Relaxed structures from a DFT study of these cases:
- tetrakis(dimethylamido)hafnium adsorbed on a full inhibitor layer of 3-hexyne (bound by hexyne → C6H9* + ½ H2; 3.3 per nm²) on bare Mo(110)
- the reaction Hf(NMe2)4 → C8H23HfN4* + H* (by C-H scission; Hf(NMe2)4 = tetrakis(dimethylamido)hafnium) at a full inhibitor layer of 3-hexyne (bound by hexyne → C6H9* + ½ H2; 3.3 per nm²) on bare Mo(110)
- the reaction Hf(NMe2)4 → Hf(NMe2)3* + NMe2* (Hf(NMe2)4 = tetrakis(dimethylamido)hafnium) at a full inhibitor layer of 3-hexyne (bound by hexyne → C6H9* + ½ H2; 3.3 per nm²) on bare Mo(110)
- tetrakis(dimethylamido)hafnium adsorbed on a full inhibitor layer of 3-hexyne (bound by hexyne → C6H9* + ½ H2; 3.3 per nm²), less one molecule per cell, on bare Mo(110)
- the reaction Hf(NMe2)4 → C8H23HfN4* + H* (by C-H scission; Hf(NMe2)4 = tetrakis(dimethylamido)hafnium) at a full inhibitor layer of 3-hexyne (bound by hexyne → C6H9* + ½ H2; 3.3 per nm²), less one molecule per cell, on bare Mo(110)

They can include metastable forms and reference structures, such as a clean host or a free molecule. Learned potentials proposed many of the starting structures, and made any amorphous part.

A slab (C32H60HfMo88N4), relaxed in r2SCAN+rVV10 with the first 44 atoms held:
185
Lattice="12.9631 0 0 -6.1003 11.8623 0 0 0 30" pbc="T T F"
Mo 6.482 0 6
Mo 9.15 0.539 6
Mo 11.819 1.078 6
Mo 1.525 1.618 6
Mo 4.194 2.157 6
Mo 6.863 2.696 6
Mo 9.532 3.235 6
Mo -0.762 3.774 6
Mo 1.906 4.314 6
Mo 4.575 4.853 6
Mo 7.244 5.392 6
Mo -3.05 5.931 6
Mo -0.381 6.47 6
Mo 2.288 7.01 6
Mo 4.957 7.549 6
Mo 7.625 8.088 6
Mo -2.669 8.627 6
Mo 0 9.166 6
Mo 2.669 9.706 6
Mo 5.338 10.245 6
Mo -4.957 10.784 6
Mo -2.288 11.323 6
Mo 0 0 8.223
Mo 2.669 0.539 8.223
Mo 5.338 1.078 8.223
Mo 8.007 1.618 8.223
Mo 10.676 2.157 8.223
Mo 0.381 2.696 8.223
Mo 3.05 3.235 8.223
Mo 5.719 3.774 8.223
Mo 8.388 4.314 8.223
Mo -1.906 4.853 8.223
Mo 0.763 5.392 8.223
Mo 3.431 5.931 8.223
Mo 6.1 6.47 8.223
Mo 8.769 7.01 8.223
Mo -1.525 7.549 8.223
Mo 1.144 8.088 8.223
Mo 3.813 8.627 8.223
Mo 6.482 9.166 8.223
Mo -3.813 9.706 8.223
Mo -1.144 10.245 8.223
Mo 1.525 10.784 8.223
Mo 4.194 11.323 8.223
Mo 9.146 0.523 10.45
Mo 11.817 1.066 10.4
Mo 6.866 2.693 10.431
Mo 1.903 4.329 10.421
Mo -0.382 6.464 10.44
Mo 7.639 8.061 10.427
Mo -2.695 8.661 10.414
Mo 0.036 9.196 10.436
Mo -2.302 11.346 10.439
Mo 1.518 1.638 10.469
Mo 4.2 2.159 10.461
Mo 9.524 3.227 10.483
Mo -0.756 3.766 10.473
Mo 4.569 4.85 10.473
Mo 7.238 5.399 10.474
Mo 9.913 5.927 10.487
Mo 2.277 7.011 10.452
Mo 4.958 7.547 10.474
Mo 2.682 9.706 10.463
Mo 5.354 10.248 10.476
Mo -4.959 10.771 10.468
Mo 0.374 11.849 10.486
Mo -1.478 7.715 12.467
Mo -3.795 9.717 12.545
Mo 2.68 0.526 12.63
Mo 5.326 1.123 12.593
Mo 10.683 2.141 12.612
Mo 0.36 2.724 12.595
Mo 5.713 3.778 12.629
Mo 3.472 5.937 12.642
Mo 1.265 8.1 12.603
Mo 6.506 9.105 12.606
Mo 4.22 11.277 12.642
Mo 0.053 0.038 12.685
Mo 7.961 1.562 12.689
Mo 3.018 3.199 12.666
Mo 8.383 4.24 12.656
Mo 0.655 5.477 12.697
Mo 6.146 6.423 12.652
Mo 8.849 6.98 12.681
Mo 3.835 8.628 12.658
Mo -1.082 10.21 12.731
Mo 1.486 10.789 12.711
Mo -1.987 4.819 12.792
H -2.73 10.817 13.697
C -0.918 6.364 14.02
C 9.097 2.618 14.134
C -2.341 6.561 14.089
C 5.823 10.776 14.122
C 4.01 4.394 14.16
C 5.086 5.313 14.23
C 4.939 9.67 14.208
C 10.084 3.611 14.324
H 0.661 7.748 14.517
C 0.396 6.643 14.594
C -0.009 10.358 14.743
H 1.13 10.622 14.671
H 5.623 1.143 14.769
C 3.377 3.328 14.897
H 8.728 7.197 14.926
C 6.828 11.422 14.918
H 3.958 0.433 14.957
C 8.239 1.804 14.959
H 0.05 9.335 15.127
H 1.363 4.032 15.189
H 7.959 9.615 15.204
C -3.195 6.946 15.271
C 4.952 0.535 15.437
H 12.639 0.487 15.406
H 8.699 0.91 15.38
H 4.1 2.663 15.354
H 6.538 3.089 15.378
H 6.076 6.81 15.401
H -2.537 9.003 15.407
C 5.699 5.786 15.543
H 3.91 8.266 15.473
H -0.699 2.464 15.616
C 4.568 9.139 15.58
C 2.113 3.433 15.707
H 6.59 5.182 15.74
C -5.178 10.57 15.716
C 10.581 3.793 15.758
H -1.753 4.68 15.829
H -4.203 11.044 15.85
N -0.554 11.159 15.806
H 1.688 2.436 15.856
C 7.312 2.529 15.911
H 9.61 6.083 15.923
C 0.735 6.315 16.036
H 2.936 10.476 16.007
C -2.66 8.134 16.058
H 5.48 8.778 16.073
H 10.788 1.673 16.182
C 11.378 2.59 16.243
H 1.813 6.235 16.183
H 4.81 1.182 16.316
H 9.724 3.95 16.423
H 0.282 5.375 16.351
H 7.859 3.258 16.524
H -1.684 7.894 16.484
C 3.893 10.185 16.45
H 4.512 11.082 16.535
H 6.828 1.838 16.6
H 3.854 6.296 16.57
H 2.279 3.88 16.699
H 0.363 7.107 16.697
H 7.388 10.342 16.717
C 4.775 5.739 16.754
H -3.339 8.405 16.87
H 4.501 4.71 16.99
H 2.722 0.897 17.112
H -1.258 2.725 17.278
H 3.713 9.796 17.454
H 5.265 6.173 17.628
H 2.223 11.622 17.73
Hf -0.716 10.973 17.87
C 2.563 0.603 18.149
H 1.554 0.173 18.217
H 8.437 1.451 18.193
C 8.051 0.472 18.511
H 1.515 7.842 18.51
N -0.164 9.137 18.586
H 1.894 9.566 18.567
N -2.524 11.533 18.587
N 6.616 0.503 18.708
H -0.92 7.163 18.712
H 2.571 1.517 18.763
H -2.122 8.44 18.928
C 1.203 8.807 18.937
C -1.086 8.164 19.137
H 6.529 2.562 19.171
H 8.587 0.188 19.429
C 6.234 1.586 19.59
H 5.154 1.6 19.744
H 1.336 8.741 20.028
C -2.745 11.124 19.965
H -3.67 10.54 20.074
H -0.973 8.075 20.229
H -1.919 10.505 20.332
H 3.279 0.132 20.633
H 6.719 1.499 20.574

A slab (C24H36Mo88), relaxed in r2SCAN+rVV10 with the first 44 atoms held:
148
Lattice="12.9631 0 0 -6.1003 11.8623 0 0 0 25" pbc="T T F"
Mo 6.482 0 6
Mo 9.15 0.539 6
Mo 11.819 1.078 6
Mo 1.525 1.618 6
Mo 4.194 2.157 6
Mo 6.863 2.696 6
Mo 9.532 3.235 6
Mo -0.762 3.774 6
Mo 1.906 4.314 6
Mo 4.575 4.853 6
Mo 7.244 5.392 6
Mo -3.05 5.931 6
Mo -0.381 6.47 6
Mo 2.288 7.01 6
Mo 4.957 7.549 6
Mo 7.625 8.088 6
Mo -2.669 8.627 6
Mo 0 9.166 6
Mo 2.669 9.706 6
Mo 5.338 10.245 6
Mo -4.957 10.784 6
Mo -2.288 11.323 6
Mo 0 0 8.223
Mo 2.669 0.539 8.223
Mo 5.338 1.078 8.223
Mo 8.007 1.618 8.223
Mo 10.676 2.157 8.223
Mo 0.381 2.696 8.223
Mo 3.05 3.235 8.223
Mo 5.719 3.774 8.223
Mo 8.388 4.314 8.223
Mo -1.906 4.853 8.223
Mo 0.763 5.392 8.223
Mo 3.431 5.931 8.223
Mo 6.1 6.47 8.223
Mo 8.769 7.01 8.223
Mo -1.525 7.549 8.223
Mo 1.144 8.088 8.223
Mo 3.813 8.627 8.223
Mo 6.482 9.166 8.223
Mo -3.813 9.706 8.223
Mo -1.144 10.245 8.223
Mo 1.525 10.784 8.223
Mo 4.194 11.323 8.223
Mo 9.159 0.532 10.434
Mo 11.821 1.068 10.402
Mo 6.87 2.699 10.408
Mo 1.898 4.332 10.422
Mo 7.635 8.059 10.44
Mo -2.692 8.655 10.423
Mo 0.028 9.191 10.432
Mo -2.288 11.344 10.434
Mo 1.515 1.633 10.464
Mo 4.197 2.151 10.461
Mo 9.527 3.228 10.479
Mo -0.761 3.773 10.478
Mo 4.562 4.848 10.476
Mo 7.236 5.401 10.475
Mo 9.909 5.928 10.505
Mo -0.383 6.465 10.462
Mo 2.276 7.005 10.47
Mo 4.952 7.542 10.488
Mo 2.671 9.699 10.475
Mo 5.352 10.244 10.48
Mo -4.951 10.775 10.471
Mo 0.384 11.86 10.453
Mo -1.493 7.729 12.489
Mo -3.786 9.754 12.541
Mo 2.684 0.54 12.637
Mo 5.302 1.064 12.583
Mo 7.959 1.521 12.629
Mo 10.684 2.145 12.615
Mo 0.346 2.739 12.593
Mo 5.716 3.747 12.6
Mo 6.513 9.108 12.617
Mo -1.118 10.263 12.586
Mo 1.505 10.731 12.637
Mo 4.238 11.266 12.63
Mo 0.062 0.039 12.685
Mo 3.018 3.184 12.662
Mo 8.371 4.215 12.664
Mo 0.637 5.505 12.698
Mo 3.468 5.911 12.669
Mo 6.131 6.407 12.663
Mo 8.834 6.972 12.689
Mo 1.241 8.136 12.689
Mo 3.828 8.619 12.685
Mo -2.012 4.796 12.828
C -0.942 6.321 14.037
C 9.02 2.573 14.125
C -2.36 6.57 14.103
C 5.847 10.767 14.131
C 4.066 4.274 14.168
C 5.096 5.248 14.233
C 4.938 9.686 14.224
C 10.003 3.567 14.34
C 0.366 6.685 14.591
H 0.487 7.82 14.608
C 8.238 1.602 14.865
C 3.498 3.152 14.888
C 6.817 11.486 14.915
H 8.759 7.307 14.96
H 1.449 3.727 15.245
H 8.814 0.764 15.257
H 4.245 2.453 15.271
C -3.188 6.976 15.3
H -4.837 9.808 15.256
H 12.559 0.541 15.376
H 6.555 2.862 15.359
H 6.184 6.69 15.392
C 5.739 5.693 15.541
H 3.92 8.253 15.459
H -2.379 8.976 15.494
C 4.524 9.162 15.589
H -0.748 2.548 15.706
C 2.256 3.188 15.743
H 6.589 5.03 15.744
C 7.128 2.039 15.793
C 10.438 3.761 15.791
C -5.137 10.739 15.753
H 1.91 2.168 15.932
H -1.95 4.681 15.899
H 9.563 6.108 15.929
C 0.834 6.194 15.948
H 2.81 10.44 15.876
H -4.23 11.328 15.922
H 6.437 1.215 15.988
H 1.918 6.079 15.98
C -2.574 8.101 16.123
H 5.426 8.856 16.136
H 10.769 1.651 16.188
H 0.387 5.228 16.181
C 11.293 2.604 16.291
H 9.542 3.854 16.417
C 3.734 10.18 16.4
H 4.315 11.094 16.547
H 3.939 6.348 16.563
H -1.624 7.777 16.551
H 2.427 3.675 16.715
C 4.811 5.72 16.748
H 0.546 6.894 16.742
H 7.416 10.471 16.738
H 7.518 2.378 16.764
H -3.238 8.401 16.937
H 4.458 4.715 16.983
H -1.402 2.739 17.342
H 3.469 9.779 17.381
H 5.332 6.114 17.624

A slab (C32H60HfMo88N4), relaxed in r2SCAN+rVV10 with the first 44 atoms held:
185
Lattice="12.9631 0 0 -6.1003 11.8623 0 0 0 30" pbc="T T F"
Mo 6.482 0 6
Mo 9.15 0.539 6
Mo 11.819 1.078 6
Mo 1.525 1.618 6
Mo 4.194 2.157 6
Mo 6.863 2.696 6
Mo 9.532 3.235 6
Mo -0.762 3.774 6
Mo 1.906 4.314 6
Mo 4.575 4.853 6
Mo 7.244 5.392 6
Mo -3.05 5.931 6
Mo -0.381 6.47 6
Mo 2.288 7.01 6
Mo 4.957 7.549 6
Mo 7.625 8.088 6
Mo -2.669 8.627 6
Mo 0 9.166 6
Mo 2.669 9.706 6
Mo 5.338 10.245 6
Mo -4.957 10.784 6
Mo -2.288 11.323 6
Mo 0 0 8.223
Mo 2.669 0.539 8.223
Mo 5.338 1.078 8.223
Mo 8.007 1.618 8.223
Mo 10.676 2.157 8.223
Mo 0.381 2.696 8.223
Mo 3.05 3.235 8.223
Mo 5.719 3.774 8.223
Mo 8.388 4.314 8.223
Mo -1.906 4.853 8.223
Mo 0.763 5.392 8.223
Mo 3.431 5.931 8.223
Mo 6.1 6.47 8.223
Mo 8.769 7.01 8.223
Mo -1.525 7.549 8.223
Mo 1.144 8.088 8.223
Mo 3.813 8.627 8.223
Mo 6.482 9.166 8.223
Mo -3.813 9.706 8.223
Mo -1.144 10.245 8.223
Mo 1.525 10.784 8.223
Mo 4.194 11.323 8.223
Mo 9.133 0.535 10.419
Mo 11.828 1.048 10.408
Mo 6.863 2.697 10.427
Mo 1.902 4.331 10.421
Mo -2.674 8.661 10.426
Mo 0.013 9.187 10.435
Mo -4.94 10.758 10.434
Mo 1.522 1.638 10.472
Mo 4.194 2.166 10.46
Mo 9.528 3.229 10.474
Mo -0.753 3.773 10.454
Mo 4.567 4.854 10.479
Mo 7.247 5.396 10.487
Mo -3.049 5.937 10.491
Mo -0.383 6.467 10.453
Mo 2.274 7.013 10.461
Mo 4.964 7.548 10.483
Mo 7.641 8.071 10.454
Mo 2.668 9.697 10.463
Mo 5.357 10.236 10.473
Mo -2.298 11.337 10.45
Mo 0.361 11.839 10.483
Mo 10.668 2.128 12.542
Mo -1.482 7.747 12.512
Mo 2.616 0.536 12.605
Mo 5.308 1.09 12.559
Mo 0.366 2.753 12.585
Mo 5.732 3.769 12.624
Mo 3.482 5.923 12.65
Mo 1.256 8.091 12.642
Mo -3.779 9.792 12.571
Mo 1.506 10.735 12.602
Mo 4.165 11.258 12.582
Mo -0.017 0.07 12.667
Mo 7.978 1.573 12.698
Mo 3.031 3.194 12.695
Mo 8.37 4.233 12.679
Mo 0.637 5.486 12.686
Mo 6.151 6.437 12.656
Mo 8.844 6.987 12.676
Mo 3.841 8.615 12.67
Mo 6.495 9.164 12.656
Mo -1.981 4.8 12.785
Mo -1.191 10.224 12.852
C -0.915 6.299 14.04
C -2.33 6.527 14.099
C 5.789 10.793 14.132
C 9.159 2.619 14.159
C 4.048 4.384 14.169
C 5.121 5.311 14.218
C 4.849 9.738 14.228
C 10.269 3.469 14.329
H 5.837 0.895 14.531
C 0.406 6.607 14.599
H 0.57 7.72 14.662
C 12.265 0.149 14.827
H 1.253 11.048 14.819
H 4.031 0.63 14.86
C 8.343 1.711 14.937
C 3.611 3.234 14.918
H 8.735 7.217 14.852
C 5.052 0.333 15.137
H 11.388 0.759 15.062
N -0.855 10.751 15.057
C -3.201 6.968 15.24
H 8.875 0.838 15.311
H 4.465 2.663 15.282
H -0.902 2.92 15.291
H 1.499 3.336 15.394
H 6.281 6.705 15.358
H 3.488 8.537 15.366
H 6.533 2.784 15.527
C 5.769 5.744 15.527
H 7.882 9.342 15.455
H 0.774 9.452 15.475
C 0.533 10.51 15.479
C 11.145 3.446 15.593
H -2.847 7.938 15.607
C 4.337 9.212 15.559
H -4.826 11.663 15.652
H -1.483 4.462 15.8
H 6.57 5.035 15.761
H 2.036 5.926 15.838
C 0.324 0.271 15.922
C 2.454 3.118 15.873
H 0.584 4.942 15.935
C 0.945 5.962 15.856
C 7.424 2.332 15.972
H 5.115 8.579 15.998
H 5.284 0.749 16.128
H 0.519 1.322 16.129
H 9.164 5.062 16.057
H 3.156 10.933 16.128
H 2.419 2.089 16.234
C 9.546 6.019 16.408
H 7.929 3.127 16.533
H 3.993 6.531 16.499
C 7.789 9.095 16.516
H 0.733 10.914 16.484
H 7.599 8.015 16.599
C 3.911 10.275 16.562
H 7.104 1.589 16.705
H 10.297 1.783 16.729
H 2.548 3.778 16.748
C 4.83 5.868 16.721
H -0.826 8.201 16.663
H 0.637 6.486 16.766
Hf -2.317 10.541 16.817
C 10.644 2.805 16.882
H 6.892 9.6 16.899
H 4.754 10.897 16.867
H 6.836 11.678 16.858
H 4.424 4.893 16.994
H -2.486 5.848 16.953
H 8.822 6.443 17.107
H 9.831 3.37 17.339
N -4.004 9.486 17.268
H 3.485 9.813 17.457
H 11.466 2.772 17.604
H 5.362 6.271 17.587
C -0.507 8.441 17.687
H 0.593 8.433 17.687
H 4.321 2.257 17.849
N 3.444 0.318 17.967
H 5.471 0.921 18.072
N -1.031 9.718 18.118
C 4.472 1.279 18.331
H -0.851 7.62 18.334
H -4.664 11.77 18.438
H 1.854 1.626 18.456
C 2.22 0.617 18.692
C -4.178 9.096 18.662
H 8.707 8.004 18.769
H 7.859 9.526 19.072
H -3.349 9.438 19.282
H 4.472 1.448 19.417
C -0.662 10.021 19.478
H 0.43 10.098 19.588
H 2.389 0.578 19.779
H -1.108 10.963 19.794
H -0.999 9.234 20.17
